Relaxed crystal structures

Nd(HF)(BF4)2F (P21/m), relaxed in r2SCAN:
{"group": "P2_1/m", "cell": {"a": 7.139, "b": 5.874, "c": 8.728, "beta": 112.93}, "sites": [["Nd", "2e", 0.2343, 0.25, 0.1573], ["B", "2e", 0.4216, 0.25, 0.8107], ["B", "2e", 0.7393, 0.25, 0.5495], ["H", "2e", 0.9428, 0.25, 0.3594], ["F", "2a", 0, 0, 0], ["F", "2e", 0.2794, 0.25, 0.8868], ["F", "2e", 0.3297, 0.25, 0.6424], ["F", "2e", 0.5728, 0.25, 0.3967], ["F", "2e", 0.9484, 0.25, 0.2513], ["F", "2e", 0.9193, 0.25, 0.5228], ["F", "4f", 0.2671, 0.5558, 0.359], ["F", "4f", 0.4517, 0.5554, 0.1319]]}

Nd2BI3Br6 (P63/mcm), relaxed in r2SCAN:
{"group": "P6_3/mcm", "cell": {"a": 7.478, "c": 20.717}, "sites": [["Nd", "4d", "1/3", "2/3", 0], ["B", "2a", 0, 0, 0.25], ["Br", "12k", 0.3651, 0, 0.0799], ["I", "6g", 0.7161, 0, 0.25]]}

NdYBI2Br6 (C2), relaxed in r2SCAN:
{"group": "C2", "cell": {"a": 7.34, "b": 12.869, "c": 19.685, "beta": 93.78}, "sites": [["Nd", "4c", 0.1927, 0.3333, 0.1688], ["Y", "4c", 0.1922, 0.6643, 0.1688], ["B", "4c", 0.6124, 0.9278, 0.5022], ["Br", "4c", 0.5713, 0.0039, 0.2509], ["Br", "4c", 0.019, 0.1782, 0.2507], ["Br", "4c", 0.0326, 0.8119, 0.252], ["Br", "4c", 0.8141, 0.0039, 0.0862], ["Br", "4c", 0.3653, 0.1781, 0.0872], ["Br", "4c", 0.3501, 0.8144, 0.0871], ["I", "4c", 0.7463, 0.834, 0.4323], ["I", "4c", 0.2414, 0.0185, 0.4227]]}

NdYBI2Br6 (P1), relaxed in r2SCAN:
{"group": "P1", "cell": {"a": 7.399, "b": 7.326, "c": 20.025, "alpha": 93.6, "beta": 82.68, "gamma": 120.26}, "sites": [["Nd", "1a", 0.4411, 0.6667, 0.169], ["Nd", "1a", 0.2285, 0.6673, 0.8362], ["Y", "1a", 0.7753, 0.3353, 0.1698], ["Y", "1a", 0.5644, 0.3378, 0.8355], ["B", "1a", 0.1128, 0.0026, 0.5025], ["B", "1a", 0.3353, 0.0028, 0.5026], ["Br", "1a", 0.4547, 0.0102, 0.2524], ["Br", "1a", 0.0687, 0.3606, 0.2513], ["Br", "1a", 0.7195, 0.6328, 0.2511], ["Br", "1a", 0.7784, 0.0122, 0.0873], ["Br", "1a", 0.5004, 0.3528, 0.0893], ["Br", "1a", 0.1268, 0.6386, 0.0888], ["Br", "1a", 0.5614, 0.0122, 0.7531], ["Br", "1a", 0.2977, 0.3641, 0.7537], ["Br", "1a", 0.9175, 0.6345, 0.7541], ["Br", "1a", 0.2376, 0.0134, 0.9176], ["Br", "1a", 0.8559, 0.3535, 0.9162], ["Br", "1a", 0.5147, 0.6392, 0.9166], ["I", "1a", 0.005, -0.0015, 0.4089], ["I", "1a", 0.9433, 0.0062, 0.5958], ["I", "1a", 0.6206, 0.297, 0.5013], ["I", "1a", 0.326, 0.7085, 0.5039]]}

NdYBI8 (C2), relaxed in r2SCAN:
{"group": "C2", "cell": {"a": 7.738, "b": 13.527, "c": 20.846, "beta": 94.1}, "sites": [["Nd", "4c", 0.1977, 0.3333, 0.1756], ["Y", "4c", 0.1968, 0.665, 0.1757], ["B", "4c", 0.6067, 0.9303, 0.5018], ["I", "4c", 0.5656, 0.0035, 0.2609], ["I", "4c", 0.0322, 0.1728, 0.2608], ["I", "4c", 0.0441, 0.8189, 0.2623], ["I", "4c", 0.8288, 0.0036, 0.0897], ["I", "4c", 0.3621, 0.1731, 0.0903], ["I", "4c", 0.3486, 0.8206, 0.0905], ["I", "4c", 0.7346, 0.8354, 0.4393], ["I", "4c", 0.2527, 0.0237, 0.4314]]}

Nd6Y6B5I49 (C2), relaxed in r2SCAN:
{"group": "C2", "cell": {"a": 13.421, "b": 23.234, "c": 24.463, "beta": 94.07}, "sites": [["Nd", "4c", 0.3638, 0, 0.2248], ["Nd", "4c", 0.3635, 0.3333, 0.2252], ["Nd", "4c", 0.3637, 0.6664, 0.2244], ["Y", "4c", 0.6968, -0.0003, 0.2243], ["Y", "4c", 0.6967, 0.3329, 0.2247], ["Y", "4c", 0.6967, 0.6666, 0.2244], ["B", "2b", 0, 0.116, 0.5], ["B", "2b", 0, 0.045, 0.5], ["B", "2a", 0, -0.0006, 0], ["B", "2a", 0, 0.3332, 0], ["B", "2a", 0, 0.6667, 0], ["I", "4c", 0.025, 0.8822, 0.1517], ["I", "4c", 0.0251, 0.2157, 0.151], ["I", "4c", 0.0248, 0.5485, 0.151], ["I", "4c", 0.1954, 0.0609, 0.1511], ["I", "4c", 0.1953, 0.394, 0.1512], ["I", "4c", 0.1951, 0.7276, 0.1511], ["I", "4c", 0.8418, 0.0564, 0.1509], ["I", "4c", 0.842, 0.3897, 0.1516], ["I", "4c", 0.8423, 0.7234, 0.1514], ["I", "4c", 0.0441, 0.1165, 0.297], ["I", "4c", 0.0444, 0.4499, 0.2974], ["I", "4c", 0.0443, 0.7833, 0.2979], ["I", "4c", 0.2126, 0.9391, 0.2977], ["I", "4c", 0.2121, 0.2724, 0.2976], ["I", "4c", 0.2114, 0.6061, 0.2967], ["I", "4c", 0.8622, 0.9441, 0.2976], ["I", "4c", 0.8617, 0.2766, 0.2979], ["I", "4c", 0.8617, 0.6104, 0.2977], ["I", "2a", 0, 0.0908, 0], ["I", "2a", 0, 0.4245, 0], ["I", "2a", 0, 0.7581, 0], ["I", "4c", 0.137, 0.9537, -0.0001], ["I", "4c", 0.137, 0.2875, -0.0002], ["I", "4c", 0.137, 0.621, -0.0002], ["I", "4c", 0.8882, 0.1603, 0.4509], ["I", "4c", 0.0829, 0.0007, 0.4424]]}

NdB3C3 (Pm-3n), relaxed in r2SCAN:
{"group": "Pm-3n", "cell": {"a": 4.88}, "sites": [["Nd", "2a", 0, 0, 0], ["B", "6c", 0.25, 0, 0.5], ["C", "6d", 0.25, 0.5, 0]]}

LaB3C3 (Pm-3n), relaxed in r2SCAN:
{"group": "Pm-3n", "cell": {"a": 4.913}, "sites": [["La", "2a", 0, 0, 0], ["B", "6c", 0.25, 0, 0.5], ["C", "6d", 0.25, 0.5, 0]]}

Nd6Y6B5I49 (C2), relaxed in r2SCAN:
{"group": "C2", "cell": {"a": 13.43, "b": 7.742, "c": 60.96, "beta": 91.26}, "sites": [["Nd", "4c", 0.3451, 0, 0.0899], ["Nd", "4c", 0.3597, 0.3284, 0.2096], ["Nd", "4c", 0.3775, 0.3257, 0.3893], ["Y", "4c", 0.6781, 0, 0.0898], ["Y", "4c", 0.6927, 0.3284, 0.2097], ["Y", "4c", 0.7102, 0.3266, 0.3893], ["B", "2b", 0, 0.2082, 0.5], ["B", "2b", 0, 0.9954, 0.5], ["B", "2a", 0, -0.0003, 0], ["B", "4c", 0.0356, 0.3275, 0.2995], ["I", "4c", 0.0128, 0.6462, 0.0604], ["I", "4c", 0.1832, 0.1828, 0.0605], ["I", "4c", 0.8298, 0.1702, 0.0605], ["I", "4c", 0.0193, 0.3508, 0.1192], ["I", "4c", 0.1866, 0.8189, 0.1188], ["I", "4c", 0.8375, 0.8329, 0.1189], ["I", "4c", 0.0279, 0.9777, 0.1803], ["I", "4c", 0.1953, 0.5094, 0.1806], ["I", "4c", 0.846, 0.4958, 0.1805], ["I", "4c", 0.0334, 0.6822, 0.2391], ["I", "4c", 0.2037, 0.1455, 0.239], ["I", "4c", 0.8504, 0.1585, 0.239], ["I", "4c", 0.0454, 0.6785, 0.3599], ["I", "4c", 0.2151, 0.1433, 0.3599], ["I", "4c", 0.8623, 0.1568, 0.3601], ["I", "4c", 0.0511, 0.9734, 0.4187], ["I", "4c", 0.2199, 0.5081, 0.4185], ["I", "4c", 0.8678, 0.4957, 0.4188], ["I", "4c", 0.0314, 0.0534, 0.2994], ["I", "4c", 0.1746, 0.4582, 0.2995], ["I", "4c", 0.9009, 0.4708, 0.2995], ["I", "2a", 0, 0.274, 0], ["I", "4c", 0.1369, 0.8626, -0.0001], ["I", "4c", 0.0667, 0.3422, 0.4737], ["I", "4c", 0.8788, 0.863, 0.4847]]}
